Relaxed structures from a DFT study of these cases:
- tricarbonyl(trimethylenemethane)ruthenium adsorbed on a full inhibitor layer of ethanol (bound by EtOH → C2H5O* + ½ H2; 4.2 per nm²) on bare Pt(111)
- the reaction [C2H5O]* + Ru(tmm)(CO)3 → [C2H5O]Ru(tmm)(CO)2* + CO (Ru(tmm)(CO)3 = tricarbonyl(trimethylenemethane)ruthenium) at a full inhibitor layer of ethanol (bound by EtOH → C2H5O* + ½ H2; 4.2 per nm²) on bare Pt(111)
- the reaction Ru(tmm)(CO)3 → Ru(tmm)(CO)2* + CO* (Ru(tmm)(CO)3 = tricarbonyl(trimethylenemethane)ruthenium) at a full inhibitor layer of ethanol (bound by EtOH → C2H5O* + ½ H2; 4.2 per nm²) on bare Pt(111)
- the reaction Ru(tmm)(CO)3 → C7H5O3Ru* + H* (by C-H scission; Ru(tmm)(CO)3 = tricarbonyl(trimethylenemethane)ruthenium) at a full inhibitor layer of ethanol (bound by EtOH → C2H5O* + ½ H2; 4.2 per nm²) on bare Pt(111)
- tricarbonyl(trimethylenemethane)ruthenium adsorbed on a full inhibitor layer of ethanol (bound by EtOH → C2H5O* + ½ H2; 4.2 per nm²), less one molecule per cell, on bare Pt(111)
- the reaction Ru(tmm)(CO)3 → Ru(tmm)(CO)2* + CO* (Ru(tmm)(CO)3 = tricarbonyl(trimethylenemethane)ruthenium) at a full inhibitor layer of ethanol (bound by EtOH → C2H5O* + ½ H2; 4.2 per nm²), less one molecule per cell, on bare Pt(111)
- the reaction Ru(tmm)(CO)3 → C7H5O3Ru* + H* (by C-H scission; Ru(tmm)(CO)3 = tricarbonyl(trimethylenemethane)ruthenium) at a full inhibitor layer of ethanol (bound by EtOH → C2H5O* + ½ H2; 4.2 per nm²), less one molecule per cell, on bare Pt(111)
- the reaction [C2H5O]* + Ru(tmm)(CO)3 → [C2H5O]Ru(tmm)(CO)2* + CO (Ru(tmm)(CO)3 = tricarbonyl(trimethylenemethane)ruthenium) at a full inhibitor layer of ethanol (bound by EtOH → C2H5O* + ½ H2; 4.2 per nm²), less one molecule per cell, on bare Pt(111)

They can include metastable forms and reference structures, such as a clean host or a free molecule. Learned potentials proposed many of the starting structures, and made any amorphous part.

A slab (C21H41O10Pt100Ru), relaxed in r2SCAN+rVV10 with the first 50 atoms held:
173
Lattice="13.878 0 0 -6.939 12.0187 0 0 0 30" pbc="T T F"
Pt 0 1.602 6
Pt 2.776 1.602 6
Pt 5.551 1.602 6
Pt 8.327 1.602 6
Pt 11.102 1.602 6
Pt -1.388 4.006 6
Pt 1.388 4.006 6
Pt 4.163 4.006 6
Pt 6.939 4.006 6
Pt 9.715 4.006 6
Pt -2.776 6.41 6
Pt 0 6.41 6
Pt 2.776 6.41 6
Pt 5.551 6.41 6
Pt 8.327 6.41 6
Pt -4.163 8.814 6
Pt -1.388 8.814 6
Pt 1.388 8.814 6
Pt 4.163 8.814 6
Pt 6.939 8.814 6
Pt -5.551 11.217 6
Pt -2.776 11.217 6
Pt 0 11.217 6
Pt 2.776 11.217 6
Pt 5.551 11.217 6
Pt 1.388 0.801 8.266
Pt 4.163 0.801 8.266
Pt 6.939 0.801 8.266
Pt 9.715 0.801 8.266
Pt 12.49 0.801 8.266
Pt 0 3.205 8.266
Pt 2.776 3.205 8.266
Pt 5.551 3.205 8.266
Pt 8.327 3.205 8.266
Pt 11.102 3.205 8.266
Pt -1.388 5.609 8.266
Pt 1.388 5.609 8.266
Pt 4.163 5.609 8.266
Pt 6.939 5.609 8.266
Pt 9.715 5.609 8.266
Pt -2.776 8.012 8.266
Pt 0 8.012 8.266
Pt 2.776 8.012 8.266
Pt 5.551 8.012 8.266
Pt 8.327 8.012 8.266
Pt -4.163 10.416 8.266
Pt -1.388 10.416 8.266
Pt 1.388 10.416 8.266
Pt 4.163 10.416 8.266
Pt 6.939 10.416 8.266
Pt 0.001 0.013 10.532
Pt 5.557 0.023 10.528
Pt -1.364 2.385 10.549
Pt 1.375 2.394 10.534
Pt 4.165 2.402 10.532
Pt 6.918 2.389 10.522
Pt 9.726 2.418 10.523
Pt 0.004 4.808 10.498
Pt 2.776 4.825 10.54
Pt 5.552 4.803 10.495
Pt 8.342 4.784 10.525
Pt 11.102 4.786 10.526
Pt -4.149 7.204 10.488
Pt -1.365 7.224 10.528
Pt 1.414 7.211 10.541
Pt 4.147 7.207 10.531
Pt 6.94 7.22 10.514
Pt -2.747 9.607 10.524
Pt -0.004 9.607 10.526
Pt 2.786 9.639 10.536
Pt 5.58 9.596 10.533
Pt 8.321 9.606 10.524
Pt -4.161 12.014 10.494
Pt 1.408 12.011 10.522
Pt 4.157 12.006 10.525
Pt 8.311 1.623 12.742
Pt 8.341 6.406 12.735
Pt 2.77 1.605 12.773
Pt 11.111 1.613 12.774
Pt -1.372 4.013 12.781
Pt 1.397 3.986 12.779
Pt 4.16 4.004 12.787
Pt 6.928 4.012 12.776
Pt -2.756 6.4 12.759
Pt 0.02 6.392 12.78
Pt 5.568 6.392 12.76
Pt -4.131 8.799 12.752
Pt 1.406 8.825 12.777
Pt 4.184 8.817 12.768
Pt -5.523 11.201 12.774
Pt -2.775 11.21 12.76
Pt -0.006 11.225 12.761
Pt 5.57 11.189 12.76
Pt -0.011 1.569 13.037
Pt 5.546 1.596 13.01
Pt 9.708 4.016 13.006
Pt 2.788 6.426 13.016
Pt -1.355 8.797 13
Pt 6.978 8.794 13.017
Pt 2.779 11.243 12.994
C 2.683 11.598 15.045
C 0.016 1.351 15.104
C 5.502 1.685 15.101
C 9.707 4.052 15.095
C 2.821 6.599 15.082
C 7.099 8.546 15.093
C -1.365 8.878 15.087
H 5.225 2.737 15.237
H 7.097 7.452 15.174
H -0.265 10.468 15.153
H 6.539 11.437 15.152
H 1.664 11.966 15.177
H 1.079 1.177 15.304
H 10.783 4.042 15.3
H 9.509 6.182 15.321
H 2.164 7.445 15.293
H -4.643 8.695 15.29
H -2.299 9.431 15.255
O 10.466 0.645 15.405
H 3.481 1.004 15.368
H 7.378 2.13 15.45
H 7.979 5.287 15.406
H 4.702 6.236 15.388
H -2.229 6.939 15.429
H -2.253 11.729 15.434
H 11.413 0.368 15.461
H 9.689 2.138 15.505
H 2.965 4.479 15.525
H 1.321 5.121 15.479
H -0.462 6.974 15.518
O 4.1 6.981 15.543
H 5.223 8.492 15.528
O 13.141 0.239 15.552
O 6.745 1.409 15.644
H -1.563 2.715 15.602
O 9.094 2.916 15.615
H 0.045 3.447 15.553
H 2.317 9.549 15.558
O -0.264 9.585 15.565
H -5.483 10.224 15.559
C 4.488 0.751 15.706
C 9.035 5.266 15.677
O 5.978 9.091 15.692
C 8.334 9.144 15.718
C -0.51 2.555 15.836
C 2.345 5.346 15.777
C -1.373 7.531 15.756
H 4.003 10.079 15.781
C 2.96 10.371 15.868
O 5.882 4.842 16.537
H 4.537 0.838 16.797
H 9.11 5.225 16.771
H -1.422 7.671 16.842
H 8.31 8.95 16.797
H -0.41 2.395 16.915
H 2.377 5.505 16.863
H 2.75 10.599 16.92
C 5.442 4.352 17.477
O 2.235 2.357 17.818
C 3.177 2.814 18.282
H 6.874 1.76 18.367
H 5.443 0.774 18.957
C 6.02 1.687 19.028
Ru 4.764 3.552 19.06
H 7.551 3.787 19.62
C 3.942 5.135 19.76
C 6.668 3.672 20.236
O 3.465 6.072 20.209
C 6.014 2.401 20.265
H 4.167 1.479 20.935
C 4.771 2.377 20.972
H 6.603 4.314 21.105
H 4.663 2.987 21.86

A slab (C21H41O10Pt100Ru), relaxed in r2SCAN+rVV10 with the first 50 atoms held:
173
Lattice="13.878 0 0 -6.939 12.0187 0 0 0 30" pbc="T T F"
Pt 0 1.602 6
Pt 2.776 1.602 6
Pt 5.551 1.602 6
Pt 8.327 1.602 6
Pt 11.102 1.602 6
Pt -1.388 4.006 6
Pt 1.388 4.006 6
Pt 4.163 4.006 6
Pt 6.939 4.006 6
Pt 9.715 4.006 6
Pt -2.776 6.41 6
Pt 0 6.41 6
Pt 2.776 6.41 6
Pt 5.551 6.41 6
Pt 8.327 6.41 6
Pt -4.163 8.814 6
Pt -1.388 8.814 6
Pt 1.388 8.814 6
Pt 4.163 8.814 6
Pt 6.939 8.814 6
Pt -5.551 11.217 6
Pt -2.776 11.217 6
Pt 0 11.217 6
Pt 2.776 11.217 6
Pt 5.551 11.217 6
Pt 1.388 0.801 8.266
Pt 4.163 0.801 8.266
Pt 6.939 0.801 8.266
Pt 9.715 0.801 8.266
Pt 12.49 0.801 8.266
Pt 0 3.205 8.266
Pt 2.776 3.205 8.266
Pt 5.551 3.205 8.266
Pt 8.327 3.205 8.266
Pt 11.102 3.205 8.266
Pt -1.388 5.609 8.266
Pt 1.388 5.609 8.266
Pt 4.163 5.609 8.266
Pt 6.939 5.609 8.266
Pt 9.715 5.609 8.266
Pt -2.776 8.012 8.266
Pt 0 8.012 8.266
Pt 2.776 8.012 8.266
Pt 5.551 8.012 8.266
Pt 8.327 8.012 8.266
Pt -4.163 10.416 8.266
Pt -1.388 10.416 8.266
Pt 1.388 10.416 8.266
Pt 4.163 10.416 8.266
Pt 6.939 10.416 8.266
Pt -0.001 0.011 10.529
Pt 5.557 0.023 10.527
Pt -1.364 2.386 10.549
Pt 1.373 2.393 10.531
Pt 4.165 2.402 10.53
Pt 6.92 2.389 10.522
Pt 9.727 2.416 10.521
Pt 0.002 4.81 10.499
Pt 2.776 4.824 10.539
Pt 5.554 4.802 10.494
Pt 8.344 4.783 10.526
Pt 11.102 4.788 10.53
Pt -4.147 7.203 10.491
Pt -1.368 7.227 10.532
Pt 1.412 7.209 10.541
Pt 4.148 7.205 10.529
Pt 6.944 7.218 10.514
Pt -2.749 9.609 10.525
Pt -0.004 9.604 10.524
Pt 2.786 9.634 10.534
Pt 5.58 9.592 10.533
Pt 8.321 9.603 10.523
Pt -4.161 12.013 10.492
Pt 1.409 12.009 10.52
Pt 4.156 12.003 10.525
Pt 8.314 1.618 12.741
Pt 8.346 6.403 12.739
Pt 2.767 1.604 12.767
Pt 11.112 1.606 12.771
Pt -1.375 4.011 12.784
Pt 1.392 3.985 12.773
Pt 4.16 4.003 12.786
Pt 6.929 4.009 12.775
Pt -2.755 6.402 12.77
Pt 0.013 6.398 12.783
Pt 5.574 6.389 12.754
Pt -4.131 8.796 12.753
Pt 1.402 8.822 12.779
Pt 4.184 8.813 12.767
Pt -5.525 11.197 12.766
Pt -2.778 11.213 12.765
Pt -0.005 11.224 12.753
Pt 5.567 11.183 12.759
Pt -0.015 1.563 13.033
Pt 5.542 1.593 13.007
Pt 9.708 4.006 13.005
Pt 2.782 6.426 13.005
Pt -1.357 8.814 13.011
Pt 6.975 8.789 13.025
Pt 2.778 11.236 12.993
C 0.037 1.31 15.095
C 5.518 1.714 15.096
C 9.689 3.979 15.092
H 4.749 6.049 15.117
C 2.872 6.56 15.068
C 7.122 8.543 15.107
C -1.401 8.977 15.099
H 6.499 11.415 15.132
C 2.673 11.54 15.053
H 5.434 2.799 15.214
H 7.223 7.454 15.183
H -2.388 9.438 15.239
H 1.65 11.893 15.19
H 1.094 1.083 15.271
H 10.763 3.949 15.306
H 2.342 7.479 15.321
H -4.641 8.827 15.316
H -0.533 10.708 15.251
O 10.446 0.582 15.441
H 3.414 1.399 15.368
H 7.985 5.253 15.415
H 9.536 6.107 15.384
H -2.059 6.959 15.447
O 13.126 0.222 15.543
H 11.398 0.323 15.475
H 7.409 1.902 15.487
H 9.672 2.063 15.496
H 2.718 4.428 15.469
H 1.185 5.306 15.477
O 4.207 6.761 15.504
H -5.559 10.323 15.479
H -2.565 11.94 15.52
O 6.702 1.241 15.633
O 9.062 2.835 15.583
H 0.168 3.396 15.561
H -0.309 7.193 15.583
H 5.265 8.304 15.566
H 2.215 9.522 15.56
O -0.387 9.801 15.569
C 4.361 0.994 15.736
H -1.469 2.734 15.654
C 9.038 5.19 15.703
O 5.961 8.978 15.713
C 8.309 9.253 15.707
H 3.951 9.921 15.664
C 2.239 5.37 15.754
C -1.282 7.645 15.788
C 2.941 10.286 15.835
C -0.416 2.526 15.854
H 6.52 4.273 16.653
H 4.683 4.424 16.704
H 4.418 1.133 16.822
H 9.099 5.112 16.795
H 2.314 5.503 16.84
H 8.284 9.126 16.794
H -0.295 2.35 16.929
H -1.376 7.793 16.87
H 2.824 10.504 16.904
C 5.61 4.274 17.241
C 5.576 3.509 18.449
O 8.169 7.168 18.394
O 3.588 7.553 18.45
H 7.732 3.478 18.633
H 3.445 3.811 18.713
C 7.242 6.551 18.664
C 4.4 6.787 18.695
Ru 5.735 5.476 19.12
C 6.8 3.494 19.184
C 4.389 3.679 19.228
H 6.816 3.037 20.166
H 4.338 3.226 20.21
C 5.786 5.829 20.999
O 5.812 5.993 22.131

A slab (C14H35O7Pt100), relaxed in r2SCAN+rVV10 with the first 50 atoms held:
156
Lattice="13.878 0 0 -6.939 12.0187 0 0 0 25" pbc="T T F"
Pt 0 1.602 6
Pt 2.776 1.602 6
Pt 5.551 1.602 6
Pt 8.327 1.602 6
Pt 11.102 1.602 6
Pt -1.388 4.006 6
Pt 1.388 4.006 6
Pt 4.163 4.006 6
Pt 6.939 4.006 6
Pt 9.715 4.006 6
Pt -2.776 6.41 6
Pt 0 6.41 6
Pt 2.776 6.41 6
Pt 5.551 6.41 6
Pt 8.327 6.41 6
Pt -4.163 8.814 6
Pt -1.388 8.814 6
Pt 1.388 8.814 6
Pt 4.163 8.814 6
Pt 6.939 8.814 6
Pt -5.551 11.217 6
Pt -2.776 11.217 6
Pt 0 11.217 6
Pt 2.776 11.217 6
Pt 5.551 11.217 6
Pt 1.388 0.801 8.266
Pt 4.163 0.801 8.266
Pt 6.939 0.801 8.266
Pt 9.715 0.801 8.266
Pt 12.49 0.801 8.266
Pt 0 3.205 8.266
Pt 2.776 3.205 8.266
Pt 5.551 3.205 8.266
Pt 8.327 3.205 8.266
Pt 11.102 3.205 8.266
Pt -1.388 5.609 8.266
Pt 1.388 5.609 8.266
Pt 4.163 5.609 8.266
Pt 6.939 5.609 8.266
Pt 9.715 5.609 8.266
Pt -2.776 8.012 8.266
Pt 0 8.012 8.266
Pt 2.776 8.012 8.266
Pt 5.551 8.012 8.266
Pt 8.327 8.012 8.266
Pt -4.163 10.416 8.266
Pt -1.388 10.416 8.266
Pt 1.388 10.416 8.266
Pt 4.163 10.416 8.266
Pt 6.939 10.416 8.266
Pt 0.003 0.027 10.539
Pt -1.372 2.403 10.548
Pt 1.377 2.406 10.519
Pt 4.176 2.387 10.516
Pt 6.926 2.388 10.522
Pt 9.729 2.423 10.518
Pt -0.006 4.822 10.493
Pt 2.779 4.82 10.515
Pt 5.563 4.805 10.479
Pt 8.348 4.795 10.522
Pt 11.093 4.811 10.537
Pt -4.147 7.222 10.499
Pt -1.37 7.247 10.546
Pt 1.417 7.204 10.534
Pt 4.145 7.206 10.533
Pt 6.942 7.23 10.517
Pt -2.752 9.617 10.526
Pt 0.014 9.61 10.51
Pt 2.807 9.638 10.533
Pt 5.585 9.598 10.543
Pt 8.313 9.61 10.542
Pt -4.171 12.01 10.485
Pt 4.17 12.014 10.519
Pt 5.574 0.015 10.558
Pt 1.404 12.002 10.553
Pt 2.768 1.612 12.75
Pt 8.332 1.645 12.742
Pt 4.167 3.994 12.74
Pt 5.567 6.385 12.75
Pt 8.348 6.424 12.736
Pt 11.129 1.631 12.777
Pt 1.398 4.015 12.76
Pt 6.938 4.022 12.764
Pt -1.388 4.057 12.777
Pt -2.758 6.442 12.793
Pt 0.009 6.422 12.781
Pt -4.151 8.824 12.782
Pt 1.461 8.789 12.754
Pt 4.202 8.799 12.787
Pt -5.539 11.213 12.8
Pt -2.811 11.24 12.75
Pt 0.047 11.222 12.806
Pt 5.597 11.199 12.772
Pt 0.004 1.639 13.002
Pt 5.549 1.618 13.023
Pt 9.699 4.033 13.017
Pt 2.798 6.378 13.025
Pt -1.349 8.868 12.971
Pt 2.842 11.24 12.965
Pt 6.952 8.797 13.076
C -1.103 9.452 14.933
O -0.18 10.574 14.95
H 6.131 6.724 14.964
C 2.909 11.638 14.995
C 0.134 1.623 15.064
C 5.499 1.826 15.094
C 9.585 3.955 15.103
C 2.74 6.278 15.118
H 8.089 7.813 15.101
C 7.14 8.358 15.11
H 6.71 11.743 15.103
H 1.206 1.478 15.232
H 5.578 2.91 15.226
H 1.887 11.957 15.211
O 10.666 0.748 15.254
H 3.366 1.765 15.316
H 2.985 4.144 15.311
H 1.662 6.247 15.299
H -2.083 9.802 15.268
H 11.623 0.521 15.382
H 0.182 3.733 15.447
H 10.65 3.983 15.359
H 7.788 5.093 15.429
H 9.288 6.053 15.424
H -0.536 11.393 15.356
H 7.394 1.74 15.53
H 9.702 2.055 15.466
O 9.016 2.759 15.546
H 4.497 5.053 15.469
H 0.479 8.114 15.493
H 4.264 10.044 15.52
H 4.141 0.202 15.552
O 13.316 0.501 15.586
H -1.43 3.016 15.563
H 4.179 7.5 15.613
O 6.112 7.506 15.559
O 6.599 1.194 15.692
C 4.249 1.276 15.732
C 3.428 5.063 15.7
C 8.841 5.104 15.725
H -1.154 7.464 15.74
O 3.204 7.463 15.651
H 2.561 9.66 15.71
H -5.865 10.21 15.723
C -0.371 2.85 15.771
C -0.537 8.362 15.807
C 3.297 10.451 15.824
C 7.217 9.533 16.038
H 6.268 10.065 16.093
H 4.287 1.454 16.813
H 8.893 5.011 16.816
H 3.309 5.087 16.791
H -0.504 8.702 16.849
H -0.246 2.721 16.853
H 3.348 10.744 16.881
H 7.447 9.172 17.047

A slab (C21H41O10Pt100Ru), relaxed in r2SCAN+rVV10 with the first 50 atoms held:
173
Lattice="13.878 0 0 -6.939 12.0187 0 0 0 30" pbc="T T F"
Pt 0 1.602 6
Pt 2.776 1.602 6
Pt 5.551 1.602 6
Pt 8.327 1.602 6
Pt 11.102 1.602 6
Pt -1.388 4.006 6
Pt 1.388 4.006 6
Pt 4.163 4.006 6
Pt 6.939 4.006 6
Pt 9.715 4.006 6
Pt -2.776 6.41 6
Pt 0 6.41 6
Pt 2.776 6.41 6
Pt 5.551 6.41 6
Pt 8.327 6.41 6
Pt -4.163 8.814 6
Pt -1.388 8.814 6
Pt 1.388 8.814 6
Pt 4.163 8.814 6
Pt 6.939 8.814 6
Pt -5.551 11.217 6
Pt -2.776 11.217 6
Pt 0 11.217 6
Pt 2.776 11.217 6
Pt 5.551 11.217 6
Pt 1.388 0.801 8.266
Pt 4.163 0.801 8.266
Pt 6.939 0.801 8.266
Pt 9.715 0.801 8.266
Pt 12.49 0.801 8.266
Pt 0 3.205 8.266
Pt 2.776 3.205 8.266
Pt 5.551 3.205 8.266
Pt 8.327 3.205 8.266
Pt 11.102 3.205 8.266
Pt -1.388 5.609 8.266
Pt 1.388 5.609 8.266
Pt 4.163 5.609 8.266
Pt 6.939 5.609 8.266
Pt 9.715 5.609 8.266
Pt -2.776 8.012 8.266
Pt 0 8.012 8.266
Pt 2.776 8.012 8.266
Pt 5.551 8.012 8.266
Pt 8.327 8.012 8.266
Pt -4.163 10.416 8.266
Pt -1.388 10.416 8.266
Pt 1.388 10.416 8.266
Pt 4.163 10.416 8.266
Pt 6.939 10.416 8.266
Pt 5.551 4.808 10.444
Pt 0.035 0.002 10.534
Pt 1.365 2.403 10.522
Pt 4.172 2.387 10.501
Pt 6.919 2.375 10.483
Pt 9.76 2.435 10.52
Pt 2.754 4.827 10.511
Pt 8.368 4.817 10.498
Pt 4.137 7.218 10.491
Pt 6.977 7.232 10.515
Pt -0.015 9.587 10.525
Pt 2.809 9.636 10.544
Pt -4.154 11.997 10.493
Pt 1.411 11.992 10.503
Pt 4.2 12.011 10.496
Pt -1.355 2.394 10.601
Pt -2.771 4.817 10.582
Pt -0.04 4.827 10.552
Pt -4.096 7.238 10.555
Pt 1.373 7.191 10.561
Pt -5.518 9.576 10.556
Pt -2.744 9.59 10.578
Pt 5.59 9.574 10.564
Pt -1.384 12.011 10.552
Pt -1.359 7.24 10.673
Pt 8.314 1.64 12.679
Pt 2.794 1.65 12.726
Pt 4.167 4.02 12.729
Pt 6.909 4.013 12.681
Pt 5.592 6.375 12.688
Pt 8.358 6.436 12.746
Pt 1.45 8.822 12.744
Pt 0.043 11.263 12.738
Pt 11.174 1.6 12.788
Pt 1.42 3.995 12.756
Pt 4.203 8.794 12.833
Pt -5.535 11.158 12.798
Pt -2.746 11.229 12.82
Pt 5.627 11.189 12.763
Pt -1.446 4.002 12.9
Pt -2.754 6.38 12.923
Pt 2.822 6.415 12.918
Pt 2.864 11.248 12.906
Pt 5.53 1.641 13.006
Pt 9.599 4.006 13.031
Pt 0.017 6.393 12.996
Pt -4.073 8.753 13.039
Pt 0.102 1.578 13.106
Pt 6.923 8.775 13.087
Pt -1.218 8.871 13.319
C -4.131 10.529 14.159
H 6.296 6.652 14.84
O 0.083 11.004 14.812
O 10.801 1.012 14.935
C 3.083 6.829 14.926
C 2.987 11.867 14.861
H 1.262 0.405 15.029
H -0.536 3.404 15.046
C -1.433 4.006 14.97
H 6.965 4.28 14.97
H 0.891 5.178 15.049
C 0.089 5.924 15.028
O 3.832 8.021 15.045
H 8.934 0.241 15.077
C 0.437 1.109 15.125
C 5.482 1.936 15.068
C 9.094 3.949 15.067
H 8.126 8.035 15.12
C 7.098 8.401 15.13
C -0.741 9.854 15.102
H 6.226 11.583 15.097
H 3.352 1.872 15.243
H 5.587 3.019 15.16
H 7.938 5.729 15.209
H 2.079 7.09 15.242
H -0.238 11.873 15.232
H 11.725 0.785 15.273
Ru -3.131 7.416 15.294
H 4.777 7.781 15.292
H 9.777 2.137 15.414
H 11.598 3.497 15.42
H 4.608 5.346 15.384
O -4.154 10.68 15.35
H 9.979 4.432 15.49
C 7.854 4.682 15.476
C -1.155 5.327 15.469
O 6.236 7.347 15.536
H -1.695 10.234 15.465
O 13.195 0.385 15.636
H 7.405 1.824 15.557
O 8.952 2.652 15.569
H 0.35 6.811 15.587
H 4.328 10.366 15.605
O 6.576 1.312 15.714
H 1.445 2.924 15.75
H 2.961 4.84 15.713
H 1.003 8.79 15.737
H 4.146 0.386 15.766
C 4.229 1.471 15.753
C 3.641 5.692 15.753
H 2.641 10.067 15.931
C 3.394 10.847 15.877
H 7.622 10.309 15.956
C 0.041 9.101 16.146
C 0.825 2.133 16.173
C 6.953 9.48 16.156
H 5.926 9.827 16.253
C -1.953 5.956 16.465
C 9.469 6.985 16.507
H -0.491 8.234 16.519
H 7.707 4.593 16.558
C -2.896 8.66 16.627
H -0.041 2.573 16.665
H 4.236 1.831 16.79
H 3.753 6.009 16.797
H 1.41 1.618 16.943
H 3.494 11.317 16.863
H -2.633 5.283 16.983
H 0.226 9.771 16.993
H 7.237 9.055 17.127
H -1.39 6.571 17.163
O 8.769 6.762 17.4
O -2.753 9.345 17.543

A slab (C14H35O7Pt100), relaxed in r2SCAN+rVV10 with the first 50 atoms held:
156
Lattice="13.878 0 0 -6.939 12.0187 0 0 0 25" pbc="T T F"
Pt 0 1.602 6
Pt 2.776 1.602 6
Pt 5.551 1.602 6
Pt 8.327 1.602 6
Pt 11.102 1.602 6
Pt -1.388 4.006 6
Pt 1.388 4.006 6
Pt 4.163 4.006 6
Pt 6.939 4.006 6
Pt 9.715 4.006 6
Pt -2.776 6.41 6
Pt 0 6.41 6
Pt 2.776 6.41 6
Pt 5.551 6.41 6
Pt 8.327 6.41 6
Pt -4.163 8.814 6
Pt -1.388 8.814 6
Pt 1.388 8.814 6
Pt 4.163 8.814 6
Pt 6.939 8.814 6
Pt -5.551 11.217 6
Pt -2.776 11.217 6
Pt 0 11.217 6
Pt 2.776 11.217 6
Pt 5.551 11.217 6
Pt 1.388 0.801 8.266
Pt 4.163 0.801 8.266
Pt 6.939 0.801 8.266
Pt 9.715 0.801 8.266
Pt 12.49 0.801 8.266
Pt 0 3.205 8.266
Pt 2.776 3.205 8.266
Pt 5.551 3.205 8.266
Pt 8.327 3.205 8.266
Pt 11.102 3.205 8.266
Pt -1.388 5.609 8.266
Pt 1.388 5.609 8.266
Pt 4.163 5.609 8.266
Pt 6.939 5.609 8.266
Pt 9.715 5.609 8.266
Pt -2.776 8.012 8.266
Pt 0 8.012 8.266
Pt 2.776 8.012 8.266
Pt 5.551 8.012 8.266
Pt 8.327 8.012 8.266
Pt -4.163 10.416 8.266
Pt -1.388 10.416 8.266
Pt 1.388 10.416 8.266
Pt 4.163 10.416 8.266
Pt 6.939 10.416 8.266
Pt 0.003 0.027 10.54
Pt -1.373 2.403 10.548
Pt 1.375 2.405 10.519
Pt 4.175 2.385 10.516
Pt 6.924 2.387 10.522
Pt 9.73 2.423 10.518
Pt -0.007 4.822 10.493
Pt 2.778 4.819 10.516
Pt 5.561 4.804 10.479
Pt 8.347 4.794 10.522
Pt 11.093 4.811 10.538
Pt -4.148 7.221 10.499
Pt -1.37 7.248 10.547
Pt 1.417 7.205 10.533
Pt 4.145 7.206 10.531
Pt 6.941 7.229 10.517
Pt -2.752 9.616 10.525
Pt 0.014 9.61 10.51
Pt 2.808 9.638 10.534
Pt 5.585 9.599 10.545
Pt 8.313 9.609 10.541
Pt -4.172 12.009 10.485
Pt 4.17 12.015 10.52
Pt 5.574 0.015 10.557
Pt 1.403 12.002 10.554
Pt 2.764 1.611 12.749
Pt 8.33 1.646 12.742
Pt 4.165 3.993 12.74
Pt 5.566 6.383 12.749
Pt 8.348 6.422 12.734
Pt -2.813 11.239 12.749
Pt 11.127 1.633 12.78
Pt 1.395 4.013 12.762
Pt 6.937 4.023 12.765
Pt -1.388 4.057 12.78
Pt -2.758 6.442 12.794
Pt 0.009 6.421 12.78
Pt -4.152 8.822 12.782
Pt 1.46 8.791 12.753
Pt 4.202 8.798 12.79
Pt -5.541 11.21 12.8
Pt 0.047 11.222 12.806
Pt 5.594 11.199 12.773
Pt 0.002 1.636 13.004
Pt 5.546 1.618 13.022
Pt 9.7 4.032 13.019
Pt 2.799 6.38 13.017
Pt -1.35 8.868 12.971
Pt 2.84 11.243 12.965
Pt 6.952 8.795 13.079
H 6.18 6.694 14.95
C -1.11 9.456 14.932
O -0.186 10.577 14.949
C 2.905 11.641 14.994
C 0.131 1.612 15.065
C 5.496 1.828 15.092
C 9.583 3.953 15.105
C 2.749 6.296 15.112
H 8.116 7.835 15.1
C 7.151 8.352 15.11
H 6.706 11.731 15.103
H 1.203 1.464 15.233
H 5.583 2.912 15.222
H 1.884 11.966 15.205
O 10.667 0.747 15.255
H 3.362 1.781 15.309
H 2.919 4.158 15.327
H 1.671 6.3 15.293
H -2.092 9.808 15.264
H 11.624 0.516 15.378
H 10.648 3.985 15.363
H 7.777 5.069 15.441
H 9.263 6.049 15.416
H -0.54 11.399 15.354
H 7.39 1.731 15.531
H 9.706 2.053 15.467
O 9.018 2.755 15.547
H 0.178 3.72 15.456
H 4.464 5.014 15.457
H 0.467 8.119 15.502
H 4.244 10.036 15.525
H 4.129 0.214 15.557
O 13.312 0.489 15.586
H -1.433 3.001 15.571
O 3.252 7.47 15.635
H 4.228 7.475 15.598
O 6.147 7.468 15.554
O 6.591 1.19 15.693
C 4.241 1.289 15.73
C 3.399 5.065 15.7
C 8.832 5.097 15.727
H -1.167 7.472 15.747
H 2.54 9.668 15.714
C -0.374 2.835 15.778
C -0.549 8.369 15.811
H -5.889 10.209 15.751
C 3.282 10.454 15.827
C 7.197 9.521 16.049
H 6.241 10.041 16.095
H 4.277 1.474 16.81
H 8.895 5.012 16.818
H 3.293 5.104 16.791
H -0.247 2.702 16.86
H -0.519 8.713 16.853
H 3.334 10.749 16.883
H 7.418 9.154 17.058
